Relaxed structures: La2FeIn8

In La2FeIn8, one La atom in 8 was replaced by K, Y or Ce. All runs used one cell of 44 atoms, in which the atoms and the lattice relaxed.

La2FeIn8 (P4/mmm), spin-polarized, not the ground state, relaxed in r2SCAN:
{"group": "P4/mmm", "cell": {"a": 4.74, "c": 12.434}, "sites": [["Fe", "1a", 0, 0, 0], ["In", "2e", 0, 0.5, 0.5], ["In", "2h", 0.5, 0.5, 0.3056], ["In", "4i", 0, 0.5, 0.1189], ["La", "2g", 0, 0, 0.3063]]}

La2FeIn8 (P4/mmm), spin-polarized, not the ground state, relaxed in PBEsol:
{"group": "P4/mmm", "cell": {"a": 4.647, "c": 12.314}, "sites": [["Fe", "1a", 0, 0, 0], ["In", "2e", 0, 0.5, 0.5], ["In", "2h", 0.5, 0.5, 0.3082], ["In", "4i", 0, 0.5, 0.1164], ["La", "2g", 0, 0, 0.3045]]}

La2FeIn8 (P4/mmm), spin-polarized, not the ground state, relaxed in r2SCAN+rVV10:
{"group": "P4/mmm", "cell": {"a": 4.708, "c": 12.374}, "sites": [["Fe", "1a", 0, 0, 0], ["In", "2e", 0, 0.5, 0.5], ["In", "2h", 0.5, 0.5, 0.3057], ["In", "4i", 0, 0.5, 0.1189], ["La", "2g", 0, 0, 0.3066]]}

La2FeIn8 (P4/mmm), spin-polarized, not the ground state, relaxed in HSE06:
{"group": "P4/mmm", "cell": {"a": 4.756, "c": 12.453}, "sites": [["Fe", "1a", 0, 0, 0], ["In", "2e", 0, 0.5, 0.5], ["In", "2h", 0.5, 0.5, 0.306], ["In", "4i", 0, 0.5, 0.1206], ["La", "2g", 0, 0, 0.3072]]}

La2FeIn8 (P4/mmm), spin-polarized, not the ground state, relaxed in HISS (doubtful):
{"group": "P4/mmm", "cell": {"a": 4.757, "c": 12.449}, "sites": [["Fe", "1a", 0, 0, 0], ["In", "2e", 0, 0.5, 0.5], ["In", "2h", 0.5, 0.5, 0.3074], ["In", "4i", 0, 0.5, 0.1216], ["La", "2g", 0, 0, 0.3073]]}

K substituting for La in La2FeIn8 (P4/mmm), 1 in 8, spin-polarized, not the ground state, relaxed in r2SCAN:
{"group": "I4mm", "cell": {"a": 9.496, "c": 24.851}, "sites": [["Fe", "2a", 0, 0, 0.0009], ["Fe", "2a", 0, 0, 0.4995], ["Fe", "4b", 0, 0.5, 0.4994], ["In", "8c", 0.2492, 0.2492, 0.1523], ["In", "8c", 0.2497, 0.2497, 0.8472], ["In", "8d", 0, 0.2483, 0.9407], ["In", "8d", 0, 0.2486, 0.0598], ["In", "8d", 0, 0.2493, 0.5595], ["In", "8d", 0, 0.25, 0.2497], ["In", "8d", 0, 0.2501, 0.4409], ["In", "8d", 0, 0.2508, 0.7497], ["K", "2a", 0, 0, 0.1541], ["La", "2a", 0, 0, 0.3471], ["La", "2a", 0, 0, 0.6534], ["La", "2a", 0, 0, 0.8462], ["La", "4b", 0, 0.5, 0.1527], ["La", "4b", 0, 0.5, 0.3478]]}

K substituting for La in La2FeIn8 (P4/mmm), 1 in 8, spin-polarized, not the ground state, relaxed in PBEsol:
{"group": "I4mm", "cell": {"a": 9.315, "c": 24.629}, "sites": [["Fe", "2a", 0, 0, 0.5002], ["Fe", "2a", 0, 0, 0.9996], ["Fe", "4b", 0, 0.5, 0.4996], ["In", "8c", 0.2498, 0.2498, 0.1544], ["In", "8c", 0.2499, 0.2499, 0.8459], ["In", "8d", 0, 0.2475, 0.0584], ["In", "8d", 0, 0.2492, 0.9413], ["In", "8d", 0, 0.2498, 0.442], ["In", "8d", 0, 0.25, 0.2498], ["In", "8d", 0, 0.2501, 0.5584], ["In", "8d", 0, 0.2506, 0.7498], ["K", "2a", 0, 0, 0.1536], ["La", "2a", 0, 0, 0.3481], ["La", "2a", 0, 0, 0.6524], ["La", "2a", 0, 0, 0.8466], ["La", "4b", 0, 0.5, 0.1519], ["La", "4b", 0, 0.5, 0.3485]]}

K substituting for La in La2FeIn8 (P4/mmm), 1 in 8, spin-polarized, not the ground state, relaxed in HSE06:
{"group": "I4mm", "cell": {"a": 9.568, "c": 24.831}, "sites": [["Fe", "2a", 0, 0, 0.0004], ["Fe", "2a", 0, 0, 0.4991], ["Fe", "4b", 0, 0.5, 0.0003], ["In", "8c", 0.2495, 0.2495, 0.8466], ["In", "8c", 0.2497, 0.2497, 0.6531], ["In", "8d", 0, 0.2443, 0.061], ["In", "8d", 0, 0.2464, 0.9395], ["In", "8d", 0, 0.2484, 0.5605], ["In", "8d", 0, 0.2508, 0.4396], ["In", "8d", 0, 0.2522, 0.7494], ["In", "8d", 0, 0.2524, 0.25], ["K", "2a", 0, 0, 0.156], ["La", "2a", 0, 0, 0.3462], ["La", "2a", 0, 0, 0.654], ["La", "2a", 0, 0, 0.8445], ["La", "4b", 0, 0.5, 0.1518], ["La", "4b", 0, 0.5, 0.3482]]}

K substituting for La in La2FeIn8 (P4/mmm), 1 in 8, spin-polarized, not the ground state, relaxed in HISS:
{"group": "I4mm", "cell": {"a": 9.554, "c": 24.79}, "sites": [["Fe", "2a", 0, 0, 0.0011], ["Fe", "2a", 0, 0, 0.4994], ["Fe", "4b", 0, 0.5, 0.4992], ["In", "8c", 0.2493, 0.2493, 0.1519], ["In", "8c", 0.2497, 0.2497, 0.8468], ["In", "8d", 0, 0.2466, 0.5609], ["In", "8d", 0, 0.2477, 0.4394], ["In", "8d", 0, 0.2487, 0.9397], ["In", "8d", 0, 0.2499, 0.0612], ["In", "8d", 0, 0.2508, 0.2497], ["In", "8d", 0, 0.2519, 0.7499], ["K", "2a", 0, 0, 0.1551], ["La", "2a", 0, 0, 0.3456], ["La", "2a", 0, 0, 0.655], ["La", "2a", 0, 0, 0.8454], ["La", "4b", 0, 0.5, 0.1525], ["La", "4b", 0, 0.5, 0.3483]]}

Y substituting for La in La2FeIn8 (P4/mmm), 1 in 8, spin-polarized, not the ground state, relaxed in r2SCAN:
{"group": "I4mm", "cell": {"a": 9.449, "c": 24.806}, "sites": [["Fe", "2a", 0, 0, 0.5003], ["Fe", "2a", 0, 0, 0.9995], ["Fe", "4b", 0, 0.5, 0.0011], ["In", "8c", 0.2469, 0.2469, 0.1529], ["In", "8c", 0.2498, 0.2498, 0.3474], ["In", "8d", 0, 0.2463, 0.2485], ["In", "8d", 0, 0.2465, 0.0604], ["In", "8d", 0, 0.2502, 0.7496], ["In", "8d", 0, 0.2502, 0.5598], ["In", "8d", 0, 0.2504, 0.4407], ["In", "8d", 0, 0.2507, 0.9409], ["La", "2a", 0, 0, 0.3471], ["La", "2a", 0, 0, 0.6531], ["La", "2a", 0, 0, 0.8464], ["La", "4b", 0, 0.5, 0.1532], ["La", "4b", 0, 0.5, 0.3459], ["Y", "2a", 0, 0, 0.1527]]}

Y substituting for La in La2FeIn8 (P4/mmm), 1 in 8, spin-polarized, not the ground state, relaxed in PBEsol:
{"group": "I4mm", "cell": {"a": 9.265, "c": 24.575}, "sites": [["Fe", "2a", 0, 0, 0.5002], ["Fe", "2a", 0, 0, 0.9998], ["Fe", "4b", 0, 0.5, 0.0012], ["In", "8c", 0.247, 0.247, 0.1542], ["In", "8c", 0.2497, 0.2497, 0.3459], ["In", "8d", 0, 0.2467, 0.2487], ["In", "8d", 0, 0.2472, 0.0591], ["In", "8d", 0, 0.2499, 0.5583], ["In", "8d", 0, 0.2501, 0.7497], ["In", "8d", 0, 0.2506, 0.4419], ["In", "8d", 0, 0.2509, 0.9423], ["La", "2a", 0, 0, 0.348], ["La", "2a", 0, 0, 0.6523], ["La", "2a", 0, 0, 0.8476], ["La", "4b", 0, 0.5, 0.1522], ["La", "4b", 0, 0.5, 0.3468], ["Y", "2a", 0, 0, 0.1516]]}

Y substituting for La in La2FeIn8 (P4/mmm), 1 in 8, spin-polarized, not the ground state, relaxed in r2SCAN+rVV10:
{"group": "I4mm", "cell": {"a": 9.386, "c": 24.682}, "sites": [["Fe", "2a", 0, 0, 0.5002], ["Fe", "2a", 0, 0, 0.9995], ["Fe", "4b", 0, 0.5, 0.0011], ["In", "8c", 0.247, 0.247, 0.1531], ["In", "8c", 0.2498, 0.2498, 0.3472], ["In", "8d", 0, 0.2464, 0.2486], ["In", "8d", 0, 0.2465, 0.0605], ["In", "8d", 0, 0.2501, 0.5597], ["In", "8d", 0, 0.2501, 0.7496], ["In", "8d", 0, 0.2504, 0.4406], ["In", "8d", 0, 0.2507, 0.9409], ["La", "2a", 0, 0, 0.347], ["La", "2a", 0, 0, 0.6531], ["La", "2a", 0, 0, 0.8465], ["La", "4b", 0, 0.5, 0.1532], ["La", "4b", 0, 0.5, 0.3458], ["Y", "2a", 0, 0, 0.1529]]}

Y substituting for La in La2FeIn8 (P4/mmm), 1 in 8, spin-polarized, not the ground state, relaxed in HISS:
{"group": "I4mm", "cell": {"a": 9.483, "c": 24.821}, "sites": [["Fe", "2a", 0, 0, 0.5004], ["Fe", "2a", 0, 0, 0.9996], ["Fe", "4b", 0, 0.5, 0.0006], ["In", "8c", 0.2467, 0.2467, 0.1538], ["In", "8c", 0.2499, 0.2499, 0.8465], ["In", "8d", 0, 0.2439, 0.062], ["In", "8d", 0, 0.2471, 0.2491], ["In", "8d", 0, 0.2473, 0.9394], ["In", "8d", 0, 0.2509, 0.7491], ["In", "8d", 0, 0.2515, 0.4396], ["In", "8d", 0, 0.2516, 0.5607], ["La", "2a", 0, 0, 0.3478], ["La", "2a", 0, 0, 0.6523], ["La", "2a", 0, 0, 0.8437], ["La", "4b", 0, 0.5, 0.1532], ["La", "4b", 0, 0.5, 0.346], ["Y", "2a", 0, 0, 0.1558]]}
